Relaxed structures from a DFT study of interstitial Si in B4C (Cm)

They can include metastable forms and reference structures, such as a clean host or a free molecule. Learned potentials proposed many of the starting structures, and made any amorphous part.

A periodic cell (B96C24Si, charge -2), relaxed in HSE06:
121
Lattice="-4.8622 0 8.8409 -8.7521 -5.594 -0.0004 8.7521 -5.594 0.0004" pbc="T T T"
B 0.89 -9.74 0.484
B 0.845 -7.005 0.507
B -3.501 -6.919 0.522
B 5.243 -6.939 0.514
B -3.492 -4.221 0.521
B 0.853 -4.157 0.512
B 5.266 -4.221 0.511
B 0.903 -1.447 0.478
B -1.984 -9.281 1.337
B -1.999 -7.48 1.339
B -6.347 -6.505 1.301
B 2.354 -6.477 1.335
B -6.347 -4.688 1.291
B 2.351 -4.679 1.34
B -2.01 -3.682 1.331
B -2.001 -1.892 1.33
B -0.543 -10.267 1.356
B -4.93 -7.487 1.403
B 3.79 -7.463 1.413
B -0.591 -6.483 1.422
B -0.594 -4.665 1.42
B -4.945 -3.683 1.397
B 3.808 -3.7 1.409
B -0.544 -0.926 1.355
B 0.989 -9.747 2.205
B -3.464 -4.202 2.248
B 0.982 -1.466 2.225
B -3.439 -6.964 2.262
B 0.918 -7.002 2.262
B 5.305 -6.955 2.256
B 5.324 -4.214 2.259
B 0.906 -4.133 2.287
B -8.612 -5.593 2.657
B -6.882 -5.599 2.715
B -2.588 -2.81 2.747
B -2.56 -8.378 2.783
B 1.793 -5.576 2.78
B -4.35 -8.392 2.88
B 0.003 -5.57 2.888
B -4.375 -2.783 2.875
C 1.039 -8.394 3.088
C -3.323 -5.584 3.087
C 5.415 -5.581 3.079
C 1 -2.794 3.141
B -0.302 -8.423 3.608
B -4.66 -5.571 3.578
B 4.087 -5.586 3.572
C -1.746 -2.847 4.022
B -0.245 -2.547 4.019
C -1.65 -8.353 4.097
C -6.005 -5.586 4.076
C 2.749 -5.593 4.073
C -5.068 -8.399 4.371
B 1.923 -8.37 4.417
Si -9.296 -5.665 4.362
B -2.446 -5.582 4.412
C -0.715 -5.572 4.384
C -5.097 -2.785 4.385
B 1.995 -2.82 4.374
B 6.23 -5.595 4.464
B -5.902 -6.967 4.943
B -1.556 -6.994 4.935
B 2.815 -6.943 4.94
B -5.971 -4.212 4.943
B 2.847 -4.242 4.936
B -1.602 -4.146 4.909
B -1.914 -1.585 4.932
B -1.637 -9.681 5.021
C -8.962 -7.262 5.263
B -0.06 -4.67 5.738
B -4.419 -9.298 5.76
B -4.379 -7.517 5.752
B -2.99 -6.492 5.848
B -0.058 -6.461 5.754
B -3.021 -4.68 5.846
B -4.459 -3.694 5.751
B 1.42 -3.733 5.841
B -4.451 -1.893 5.782
B -3.04 -10.257 5.897
B -7.271 -7.53 5.901
B 1.381 -7.429 5.851
B -8.82 -4.497 5.891
B -7.398 -3.597 5.9
B -3.048 -0.912 5.939
B -8.377 -6.118 6.198
B -10.068 -7.065 6.59
B -1.573 -9.705 6.745
B -5.739 -6.969 6.684
B -1.485 -6.982 6.684
B 2.884 -6.957 6.689
B -5.883 -4.228 6.687
B -1.5 -4.156 6.676
B 2.905 -4.224 6.679
B -4.944 -8.397 7.192
B -0.619 -5.564 7.197
B -5.002 -2.803 7.202
B -6.729 -8.402 7.328
B -2.422 -5.574 7.32
B -11.208 -5.53 7.342
B -6.78 -2.77 7.334
B -9.475 -5.542 7.361
C -1.361 -8.318 7.533
C -5.815 -5.615 7.486
C 3.037 -5.588 7.5
C -1.315 -2.778 7.5
B -7.333 -5.768 7.551
B -2.679 -2.768 7.931
B -2.701 -8.393 7.977
B 1.688 -5.588 7.971
C -4.032 -8.374 8.493
C 0.346 -5.576 8.479
C -4.015 -2.807 8.459
C -8.439 -5.553 8.566
B -9.211 -8.381 8.828
C -7.483 -8.372 8.816
B -0.48 -8.369 8.833
C -11.884 -5.576 8.795
B -4.958 -5.58 8.817
C -3.169 -5.581 8.807
C -7.514 -2.783 8.813
B -4.839 -0.001 8.801

A periodic cell (B96C24Si, charge +4), relaxed in DD-RSH-CAM:
121
Lattice="-4.8622 0 8.8409 -8.7521 -5.594 -0.0004 8.7521 -5.594 0.0004" pbc="T T T"
B 0.835 -9.722 0.513
B -3.455 -6.955 0.501
B 0.87 -7.023 0.52
B 5.234 -6.957 0.525
B -3.455 -4.232 0.503
B 0.872 -4.162 0.518
B 5.231 -4.23 0.526
B 0.835 -1.46 0.512
B -2.003 -9.293 1.346
B -1.966 -7.5 1.332
B -6.444 -6.499 1.322
B 2.377 -6.496 1.339
B -6.445 -4.691 1.32
B 2.38 -4.696 1.334
B -1.969 -3.693 1.337
B -2 -1.899 1.345
B -0.58 -10.271 1.44
B 3.798 -7.475 1.448
B -0.565 -6.494 1.438
B -0.56 -4.683 1.435
B -0.583 -0.907 1.441
B -4.909 -7.47 1.46
B -4.91 -3.707 1.464
B 3.795 -3.706 1.452
B 0.921 -9.741 2.292
B -3.373 -6.987 2.3
B 0.951 -7.01 2.267
B 5.322 -6.954 2.278
B -3.375 -4.195 2.3
B 0.955 -4.17 2.265
B 5.32 -4.229 2.278
B 0.918 -1.441 2.29
Si -4.952 -5.591 2.445
B -2.543 -8.415 2.808
B -7.007 -5.591 2.839
B 1.836 -5.591 2.785
B -2.543 -2.769 2.811
B -4.345 -8.419 2.935
B -8.774 -5.591 2.926
B 0.052 -5.588 2.904
B -4.347 -2.762 2.935
C 1.081 -8.379 3.094
C 5.448 -5.592 3.101
C 1.081 -2.803 3.092
C -3.277 -5.589 3.173
B -0.263 -8.379 3.578
B 4.106 -5.592 3.594
B -0.262 -2.802 3.579
C -1.604 -8.396 4.084
C -5.862 -5.59 4.097
C 2.762 -5.592 4.085
C -1.603 -2.783 4.086
C -5.093 -8.413 4.391
B 1.93 -8.373 4.416
C -9.467 -5.59 4.408
B -2.29 -5.594 4.383
C -0.63 -5.592 4.405
B 6.315 -5.591 4.423
C -5.09 -2.771 4.393
B 1.928 -2.812 4.416
B -4.227 -5.588 4.516
B -1.53 -7.052 4.94
B -5.963 -6.979 4.931
B 2.81 -6.943 4.948
B -5.962 -4.207 4.931
B 2.808 -4.242 4.947
B -1.529 -4.132 4.938
B -1.562 -9.752 4.951
B -1.561 -1.429 4.951
B -4.47 -7.5 5.706
B -4.471 -3.691 5.71
B -4.425 -9.302 5.761
B -7.395 -7.477 5.85
B -8.811 -6.492 5.77
B -3.003 -6.479 5.806
B -0.047 -6.503 5.769
B -8.81 -4.694 5.767
B -3.001 -4.699 5.802
B -0.044 -4.686 5.766
B -4.421 -1.888 5.759
B -3.003 -10.274 5.852
B 1.373 -7.482 5.861
B -7.396 -3.701 5.851
B 1.372 -3.697 5.866
B -3.005 -0.902 5.854
B -1.49 -9.764 6.697
B -5.873 -6.96 6.685
B -1.485 -7.027 6.7
B 2.898 -6.969 6.698
B -5.876 -4.223 6.685
B -1.482 -4.154 6.7
B 2.896 -4.213 6.698
B -1.491 -1.416 6.695
B -4.981 -8.373 7.207
B -9.364 -5.59 7.217
B -0.634 -5.59 7.219
B -4.982 -2.809 7.21
B -6.78 -8.376 7.325
B -11.16 -5.59 7.322
B -2.428 -5.589 7.328
B -6.781 -2.804 7.324
C -1.357 -8.394 7.52
C -5.716 -5.592 7.498
C 3.015 -5.592 7.521
C -1.358 -2.786 7.52
B -2.707 -8.389 7.985
B -7.065 -5.592 7.964
B 1.659 -5.593 7.981
B -2.707 -2.793 7.986
C -4.046 -8.378 8.498
C -8.402 -5.592 8.504
C 0.314 -5.592 8.506
C -4.045 -2.805 8.498
B -9.236 -8.379 8.829
C -7.503 -8.389 8.816
C -11.906 -5.59 8.8
B -4.868 -5.593 8.836
C -3.144 -5.594 8.808
B 3.881 -5.591 8.834
B -9.235 -2.809 8.829
C -7.502 -2.799 8.818

A periodic cell (B96C24Si, charge +3, net moment 1 μB), relaxed in DD-RSH-CAM:
121
Lattice="-4.8622 0 8.8409 -8.7521 -5.594 -0.0004 8.7521 -5.594 0.0004" pbc="T T T"
B -4.378 -2.801 -0.001
B 0.815 -9.728 0.517
B -3.461 -6.957 0.514
B 0.872 -7.023 0.518
B 5.239 -6.949 0.527
B -3.454 -4.227 0.516
B 0.872 -4.162 0.519
B 5.239 -4.233 0.528
B 0.814 -1.455 0.513
B -2.007 -9.297 1.343
B -1.969 -7.501 1.345
B -6.458 -6.511 1.315
B 2.381 -6.493 1.335
B -6.453 -4.677 1.315
B 2.382 -4.695 1.333
B -1.964 -3.679 1.346
B -2.006 -1.884 1.335
B -0.602 -10.279 1.433
B 3.805 -7.465 1.435
B -0.563 -6.496 1.437
B -0.561 -4.682 1.434
B 3.803 -3.716 1.441
B -0.604 -0.899 1.432
B -4.928 -7.481 1.455
B -4.924 -3.703 1.461
B 0.912 -9.744 2.282
B -3.367 -6.989 2.307
B 0.954 -7.011 2.263
B 5.319 -6.952 2.276
B -3.356 -4.188 2.303
B 0.955 -4.171 2.264
B 5.318 -4.228 2.277
B 0.909 -1.44 2.28
Si -4.953 -5.6 2.438
B -2.538 -8.412 2.807
B -7.021 -5.593 2.826
B 1.836 -5.591 2.783
B -2.535 -2.765 2.805
B -4.349 -8.414 2.928
B -8.78 -5.593 2.921
B 0.055 -5.591 2.904
B -4.348 -2.768 2.922
C 1.078 -8.38 3.089
C 5.452 -5.59 3.103
C 1.079 -2.804 3.088
C -3.248 -5.58 3.175
B -0.263 -8.389 3.574
B 4.109 -5.591 3.587
B -0.262 -2.794 3.574
C -1.6 -8.402 4.089
C -5.869 -5.596 4.094
C 2.765 -5.591 4.082
C -1.599 -2.781 4.09
C -5.09 -8.405 4.393
B 1.932 -8.378 4.411
C -9.467 -5.591 4.411
B -2.271 -5.594 4.385
C -0.618 -5.588 4.412
B 6.316 -5.592 4.425
C -5.087 -2.773 4.388
B 1.93 -2.808 4.414
B -4.216 -5.571 4.49
B -1.524 -7.055 4.942
B -5.963 -6.974 4.933
B 2.811 -6.946 4.944
B -5.96 -4.213 4.927
B 2.813 -4.238 4.944
B -1.52 -4.13 4.942
B -1.56 -9.755 4.956
B -1.558 -1.428 4.955
B -4.465 -7.498 5.713
B -4.466 -3.693 5.707
B -4.424 -9.299 5.763
B -8.809 -6.492 5.774
B -2.999 -6.483 5.806
B -0.041 -6.502 5.775
B -8.809 -4.696 5.771
B -2.993 -4.701 5.802
B -0.038 -4.687 5.775
B -7.393 -3.703 5.849
B -4.421 -1.89 5.757
B -3.004 -10.277 5.854
B -7.394 -7.481 5.85
B 1.377 -7.485 5.858
B 1.377 -3.7 5.864
B -3.003 -0.904 5.856
B -1.49 -9.765 6.702
B -5.874 -6.962 6.686
B -1.479 -7.028 6.7
B 2.898 -6.969 6.695
B -5.874 -4.223 6.684
B -1.48 -4.155 6.703
B 2.896 -4.216 6.695
B -1.49 -1.417 6.7
B -4.983 -8.376 7.206
B -9.364 -5.59 7.224
B -0.63 -5.592 7.222
B -4.982 -2.81 7.206
B -6.783 -8.381 7.326
B -11.164 -5.591 7.327
B -2.429 -5.592 7.323
B -6.783 -2.805 7.323
C -1.359 -8.393 7.524
C -5.721 -5.591 7.5
C 3.011 -5.592 7.512
C -1.362 -2.788 7.525
B -2.708 -8.393 7.994
B -7.068 -5.592 7.976
B 1.664 -5.593 8.007
B -2.709 -2.788 7.995
C -4.05 -8.381 8.499
C -8.404 -5.591 8.513
C 0.313 -5.591 8.508
C -4.051 -2.804 8.498
B -9.239 -8.385 8.839
C -7.506 -8.38 8.817
C -11.902 -5.589 8.807
B -4.867 -5.593 8.835
C -3.142 -5.592 8.807
B 3.87 -5.592 8.832
C -7.506 -2.804 8.816

A periodic cell (B96C24Si, charge +2), relaxed in DD-RSH-CAM:
121
Lattice="-4.8622 0 8.8409 -8.7521 -5.594 -0.0004 8.7521 -5.594 0.0004" pbc="T T T"
B 0.87 -9.741 0.504
B 0.87 -7.042 0.504
B 5.243 -6.957 0.522
B -3.456 -6.942 0.512
B -3.511 -4.233 0.521
B 0.738 -4.168 0.462
B 5.293 -4.248 0.512
B 0.744 -1.426 0.464
B -1.97 -9.286 1.349
B -1.967 -7.503 1.347
B -6.381 -6.368 1.323
B 2.371 -4.825 1.317
B -2.014 -3.699 1.334
B -2.01 -1.902 1.331
B -0.571 -10.254 1.432
B 3.817 -7.49 1.436
B 2.372 -6.558 1.356
B -0.573 -6.524 1.433
B -0.624 -4.721 1.428
B -6.379 -4.635 1.35
B -4.938 -3.692 1.438
Si 2.237 -2.798 1.441
B -0.625 -0.868 1.432
B -4.806 -7.431 1.479
B 3.944 -3.751 1.481
B -3.365 -9.828 2.307
B 0.93 -9.739 2.269
B -3.362 -6.954 2.309
B 0.927 -7.039 2.27
B 5.329 -6.969 2.277
B -7.871 -6.925 2.258
B 0.879 -4.259 2.257
B -3.427 -4.217 2.276
B -2.485 -8.39 2.806
B 1.815 -5.638 2.799
B -6.937 -5.546 2.8
B -2.538 -2.797 2.787
B -8.754 -5.551 2.927
B -0.003 -5.632 2.926
B -4.345 -2.795 2.918
B -4.262 -8.39 2.975
C 1.176 -2.793 3.03
C 1.074 -8.389 3.087
C -3.284 -5.584 3.109
C 5.47 -5.602 3.109
B -0.226 -2.796 3.454
B -0.251 -8.392 3.618
B -4.624 -5.555 3.607
B 4.128 -5.631 3.605
C -1.59 -8.389 4.111
C -5.984 -5.591 4.066
C 2.768 -5.594 4.064
C -1.538 -2.795 4.051
B -6.775 -8.39 4.429
C -5.05 -8.391 4.408
B 1.938 -8.391 4.407
C -9.457 -5.589 4.41
B -2.423 -5.581 4.432
C -0.706 -5.599 4.41
C -5.089 -2.796 4.388
B -2.424 -0.013 4.433
B 2.804 -6.958 4.932
B -5.93 -6.942 4.937
B -5.949 -4.228 4.933
B 2.822 -4.244 4.936
B -1.54 -4.146 4.946
B -1.543 -1.448 4.947
B -1.564 -9.755 4.957
B -1.564 -7.025 4.958
B -4.425 -9.3 5.762
B -7.383 -7.477 5.833
B -4.422 -7.487 5.758
B 1.351 -7.477 5.833
B -8.812 -6.501 5.772
B -0.063 -6.49 5.769
B -8.812 -4.701 5.764
B -3.002 -4.661 5.849
B -0.057 -4.69 5.772
B -7.403 -3.703 5.836
B -4.441 -3.696 5.755
B 1.367 -3.703 5.837
B -4.439 -1.902 5.75
B -3.002 -10.285 5.852
B -3.005 -6.489 5.854
B -3.004 -0.925 5.853
B -1.489 -9.768 6.698
B -5.865 -6.966 6.679
B -1.492 -7.01 6.699
B 2.864 -6.962 6.669
B -5.891 -4.221 6.669
B 2.884 -4.219 6.678
B -1.496 -4.139 6.711
B -1.499 -1.451 6.71
B -4.989 -8.391 7.198
B -9.373 -5.603 7.213
B -0.622 -5.582 7.215
B -5.049 -2.794 7.169
B -6.776 -8.39 7.308
B -11.165 -5.604 7.312
B -2.414 -5.578 7.311
B -6.817 -2.794 7.299
C -1.352 -8.389 7.516
C -5.746 -5.597 7.495
C 3.006 -5.587 7.497
C -1.401 -2.794 7.562
B -2.703 -8.392 7.957
B -7.095 -5.57 7.952
B 1.656 -5.616 7.954
C -4.184 -2.797 8.446
B -2.683 -2.798 8.355
C -4.043 -8.39 8.485
C -8.419 -5.59 8.504
C 0.332 -5.598 8.505
B -9.163 -8.391 8.786
C -7.481 -8.391 8.809
B -0.49 -8.392 8.835
C -11.906 -5.584 8.792
B -4.904 -5.626 8.821
C -3.154 -5.605 8.792
B 3.847 -5.565 8.823
C -7.522 -2.798 8.803

A periodic cell (B96C24Si, charge +1, net moment 1 μB), relaxed in DD-RSH-CAM:
121
Lattice="-4.8622 0 8.8409 -8.7521 -5.594 -0.0004 8.7521 -5.594 0.0004" pbc="T T T"
B 0.897 -9.74 0.467
B -3.484 -6.955 0.509
B 0.846 -7.019 0.502
B 5.261 -6.941 0.516
B -3.479 -4.231 0.506
B 0.844 -4.169 0.504
B 5.263 -4.246 0.516
B 0.899 -1.45 0.466
B -1.986 -9.297 1.337
B -1.998 -7.495 1.336
B -6.329 -6.506 1.278
B 2.364 -6.492 1.325
B -6.329 -4.686 1.275
B 2.364 -4.697 1.324
B -1.995 -3.696 1.338
B -1.984 -1.895 1.332
B -0.54 -10.266 1.356
B -4.926 -7.495 1.398
B 3.808 -7.467 1.417
B -0.592 -6.5 1.417
B -0.592 -4.688 1.416
B -4.925 -3.692 1.4
B 3.808 -3.718 1.42
B -0.539 -0.922 1.358
B 1.006 -9.743 2.19
B 1.007 -1.446 2.189
B -3.439 -6.97 2.258
B 0.926 -7.015 2.25
B 5.329 -6.961 2.267
B -3.434 -4.22 2.256
B 0.925 -4.174 2.253
B 5.327 -4.226 2.267
B -8.579 -5.595 2.655
B -6.856 -5.594 2.7
B -2.569 -8.388 2.782
B 1.801 -5.594 2.769
B -2.566 -2.797 2.78
B -4.363 -8.398 2.885
B 0.006 -5.596 2.893
B -4.362 -2.793 2.884
C 1.051 -8.402 3.07
C -3.323 -5.594 3.084
C 5.453 -5.597 3.096
C 1.052 -2.787 3.071
B -0.305 -8.366 3.535
B 4.096 -5.594 3.531
B -0.303 -2.82 3.537
B -4.662 -5.595 3.584
C 2.759 -5.595 4.045
C -1.64 -8.361 4.085
C -6.017 -5.595 4.075
C -1.639 -2.825 4.085
C -5.099 -8.397 4.367
B 1.931 -8.358 4.388
Si -9.256 -5.591 4.372
B -2.453 -5.595 4.404
C -0.72 -5.593 4.386
C -5.099 -2.79 4.366
B 1.932 -2.835 4.388
B 6.226 -5.597 4.474
B -5.964 -6.977 4.93
B -1.574 -7.01 4.934
B 2.82 -6.931 4.912
B 2.823 -4.259 4.912
B -5.961 -4.215 4.927
B -1.575 -4.178 4.935
B -1.668 -9.662 5.013
B -1.665 -1.522 5.012
B -4.466 -9.292 5.739
B -4.444 -7.503 5.734
B -4.443 -3.69 5.735
B -4.466 -1.9 5.736
B 1.384 -7.398 5.831
B -3.022 -6.502 5.84
B -0.071 -6.48 5.754
B -3.021 -4.685 5.838
B -0.069 -4.711 5.753
B 1.387 -3.792 5.832
B -3.085 -10.266 5.865
B -7.348 -7.658 5.879
B -8.875 -6.916 5.911
B -8.884 -4.267 5.912
B -7.344 -3.534 5.881
B -3.084 -0.922 5.868
C -8.208 -5.587 6.321
B -5.846 -6.976 6.678
B -1.503 -7.003 6.685
B 2.895 -6.946 6.676
B -5.843 -4.215 6.676
B -1.503 -4.184 6.686
B 2.895 -4.244 6.675
B -1.658 -9.701 6.759
B -1.652 -1.484 6.757
B -4.991 -8.396 7.189
B -0.626 -5.593 7.21
B -4.99 -2.792 7.188
B -6.76 -8.433 7.338
B -11.226 -5.595 7.332
B -2.434 -5.594 7.319
B -6.758 -2.757 7.339
B -9.508 -5.59 7.386
B -7.233 -5.594 7.549
C -5.757 -5.594 7.487
C 3.044 -5.595 7.493
C -1.365 -2.848 7.55
C -1.363 -8.338 7.551
B -2.709 -8.329 8.013
B 1.692 -5.592 7.968
B -2.71 -2.86 8.008
C -4.056 -8.376 8.471
C -8.427 -5.592 8.533
C 0.349 -5.593 8.479
C -4.057 -2.812 8.47
C -7.496 -8.399 8.813
C -11.882 -5.594 8.789
B -4.926 -5.596 8.81
C -3.164 -5.592 8.801
B -9.214 -2.782 8.839
C -7.493 -2.786 8.813
B -0.463 -2.813 8.839
B -4.841 -0.002 8.794

A periodic cell (B96C24Si), relaxed in DD-RSH-CAM:
121
Lattice="-4.8622 0 8.8409 -8.7521 -5.594 -0.0004 8.7521 -5.594 0.0004" pbc="T T T"
B 0.897 -9.739 0.477
B -3.485 -6.951 0.504
B 0.835 -7.017 0.494
B 5.263 -6.939 0.515
B -3.48 -4.237 0.499
B 0.833 -4.17 0.496
B 5.267 -4.248 0.516
B 0.9 -1.45 0.476
B -1.984 -9.297 1.339
B -2.001 -7.497 1.332
B -6.328 -6.508 1.285
B 2.357 -6.491 1.317
B -6.328 -4.684 1.283
B 2.357 -4.698 1.316
B -1.999 -3.694 1.333
B -1.984 -1.894 1.332
B -0.536 -10.269 1.372
B -4.924 -7.499 1.398
B 3.808 -7.463 1.417
B -0.598 -6.499 1.413
B -0.598 -4.688 1.412
B -4.923 -3.689 1.4
B 3.81 -3.724 1.42
B -0.535 -0.92 1.373
B 1.006 -9.742 2.202
B 0.92 -7.013 2.245
B 0.919 -4.175 2.247
B 1.008 -1.446 2.201
B -3.442 -6.971 2.255
B 5.334 -6.958 2.269
B -3.437 -4.218 2.252
B 5.333 -4.23 2.269
B -8.581 -5.595 2.685
B -6.856 -5.594 2.707
B -2.568 -8.387 2.782
B 1.8 -5.593 2.763
B -2.566 -2.799 2.779
B -4.361 -8.402 2.886
B 0.003 -5.596 2.889
B -4.36 -2.788 2.884
C 1.051 -8.392 3.076
C -3.334 -5.594 3.085
C 5.483 -5.596 3.102
C 1.051 -2.796 3.076
B 4.125 -5.595 3.524
B -0.3 -8.377 3.562
B -4.671 -5.594 3.6
B -0.3 -2.809 3.562
C 2.783 -5.593 4.017
C -1.645 -8.361 4.083
C -6.026 -5.594 4.089
C -1.644 -2.826 4.082
C -5.097 -8.402 4.368
B 1.938 -8.329 4.394
Si -9.214 -5.593 4.435
B -2.455 -5.595 4.403
C -0.723 -5.593 4.383
B 1.938 -2.86 4.394
C -5.097 -2.783 4.367
B 6.251 -5.597 4.489
B -5.981 -6.991 4.935
B -1.574 -7.012 4.933
B 2.842 -6.913 4.91
B 2.843 -4.274 4.909
B -5.979 -4.198 4.933
B -1.576 -4.175 4.935
B -1.654 -9.658 5.024
B -1.653 -1.529 5.024
B -4.455 -9.298 5.738
B -4.452 -7.506 5.735
B -4.452 -3.685 5.735
B -4.454 -1.893 5.735
B 1.413 -7.354 5.827
B -3.026 -6.503 5.838
B -0.07 -6.478 5.752
B -3.026 -4.684 5.837
B -0.07 -4.713 5.75
B 1.413 -3.832 5.828
B -3.066 -10.259 5.865
B -7.38 -7.722 5.876
B -8.842 -6.954 5.919
B -8.838 -4.236 5.916
B -7.38 -3.463 5.877
B -3.066 -0.931 5.869
C -8.279 -5.594 6.249
B -5.866 -6.987 6.67
B -1.505 -7.004 6.684
B 2.913 -6.929 6.672
B 2.912 -4.258 6.671
B -5.864 -4.201 6.667
B -1.506 -4.185 6.685
B -1.649 -9.693 6.764
B -1.651 -1.495 6.763
B -4.998 -8.4 7.187
B -0.63 -5.593 7.207
B -4.997 -2.787 7.186
B -6.76 -8.454 7.328
B -11.209 -5.595 7.337
B -2.437 -5.595 7.314
B -6.758 -2.735 7.328
B -9.514 -5.593 7.383
B -7.278 -5.596 7.484
C -5.791 -5.593 7.468
C 3.063 -5.593 7.508
C -1.377 -8.327 7.563
C -1.377 -2.862 7.563
B -2.721 -8.331 8.008
B 1.701 -5.593 7.954
B -2.722 -2.857 8.003
C -4.066 -8.38 8.473
C -8.428 -5.595 8.522
C 0.356 -5.593 8.472
C -4.066 -2.808 8.472
C -7.496 -8.407 8.81
B -0.462 -8.372 8.839
B -13.584 -5.596 8.809
C -11.876 -5.594 8.797
B -4.956 -5.595 8.798
C -3.177 -5.592 8.791
C -7.495 -2.778 8.808
B -0.461 -2.818 8.839

A periodic cell (B96C24Si, charge -1, net moment 1 μB), relaxed in DD-RSH-CAM:
121
Lattice="-4.8622 0 8.8409 -8.7521 -5.594 -0.0004 8.7521 -5.594 0.0004" pbc="T T T"
B 0.905 -9.748 0.471
B 0.846 -7.004 0.517
B -3.495 -6.928 0.519
B 5.243 -6.94 0.511
B -3.483 -4.228 0.505
B 0.848 -4.152 0.523
B 5.267 -4.223 0.509
B 0.902 -1.457 0.476
B -0.536 -10.267 1.341
B -1.979 -9.284 1.336
B -1.995 -7.48 1.344
B -6.343 -6.516 1.301
B 2.358 -6.472 1.339
B -6.337 -4.702 1.282
B 2.352 -4.671 1.348
B -2.007 -3.687 1.326
B -2.001 -1.895 1.326
B -0.544 -0.928 1.349
B -4.926 -7.486 1.403
B 3.788 -7.469 1.408
B -0.591 -6.481 1.428
B -0.595 -4.662 1.429
B -4.942 -3.697 1.385
B 3.809 -3.696 1.409
B 1.002 -9.749 2.193
B -3.463 -4.215 2.237
B 0.98 -1.467 2.228
B -3.434 -6.964 2.265
B 0.923 -6.998 2.267
B 5.302 -6.962 2.251
B 5.323 -4.215 2.256
B 0.903 -4.122 2.302
B -8.606 -5.592 2.642
B -6.876 -5.603 2.715
B -2.597 -2.821 2.739
B -2.555 -8.383 2.786
B 1.791 -5.567 2.789
B -4.348 -8.39 2.886
B 0.002 -5.566 2.897
B -4.381 -2.792 2.869
C 1.051 -8.399 3.073
C -3.314 -5.587 3.084
C 5.388 -5.585 3.067
C 0.985 -2.778 3.163
B -0.293 -8.395 3.57
B -4.652 -5.566 3.573
B 4.057 -5.583 3.556
C -1.774 -2.866 4.02
B -0.272 -2.576 4.04
C -1.631 -8.364 4.096
C -5.997 -5.583 4.074
C 2.732 -5.58 4.089
Si -9.336 -5.634 4.323
B -6.771 -8.384 4.396
C -5.068 -8.391 4.378
B 1.917 -8.375 4.411
B -2.444 -5.59 4.41
C -0.712 -5.57 4.387
C -5.103 -2.786 4.377
B 6.17 -5.58 4.46
B -1.547 -6.996 4.936
B 2.798 -6.942 4.936
B -5.969 -4.215 4.937
B -1.612 -4.152 4.915
B 2.828 -4.224 4.945
B -1.93 -1.587 4.904
B -1.643 -9.682 5.02
B -5.873 -6.954 4.951
C -9.071 -7.228 5.25
B -0.063 -4.654 5.747
B -4.458 -3.695 5.746
B -4.423 -9.293 5.766
B -4.355 -7.52 5.753
B 1.371 -7.438 5.85
B -2.979 -6.497 5.849
B -0.053 -6.454 5.755
B -3.026 -4.687 5.849
B -4.471 -1.896 5.767
B -3.058 -10.268 5.886
B -8.825 -4.513 5.915
B 1.412 -3.691 5.863
B -7.393 -3.615 5.898
B -3.097 -0.882 5.899
B -7.192 -7.475 5.968
B -8.384 -6.192 6.158
B -1.381 -1.458 6.61
B -1.554 -9.708 6.749
B -5.689 -6.961 6.7
B -1.475 -6.983 6.685
B 2.877 -6.959 6.685
B -5.879 -4.226 6.685
B -1.507 -4.155 6.681
B 2.907 -4.216 6.69
B -4.918 -8.398 7.203
B -0.615 -5.56 7.202
B -5.002 -2.801 7.2
B -11.19 -5.569 7.325
B -2.423 -5.576 7.328
B -9.446 -5.517 7.342
B -6.781 -2.774 7.335
B -6.703 -8.396 7.356
C -1.356 -8.325 7.528
C -5.787 -5.608 7.49
C 3.036 -5.589 7.492
C -1.33 -2.773 7.502
B -7.282 -5.782 7.571
B -2.685 -8.348 8.009
B 1.69 -5.591 7.976
B -2.686 -2.804 7.958
C -4.018 -8.372 8.504
C -8.419 -5.567 8.539
C 0.347 -5.577 8.481
C -4.027 -2.813 8.461
B -9.21 -8.38 8.824
C -7.475 -8.371 8.822
B -0.475 -8.374 8.827
C -11.87 -5.605 8.785
B -4.946 -5.574 8.827
C -3.167 -5.578 8.814
C -7.511 -2.786 8.807
B -4.834 -0.009 8.788
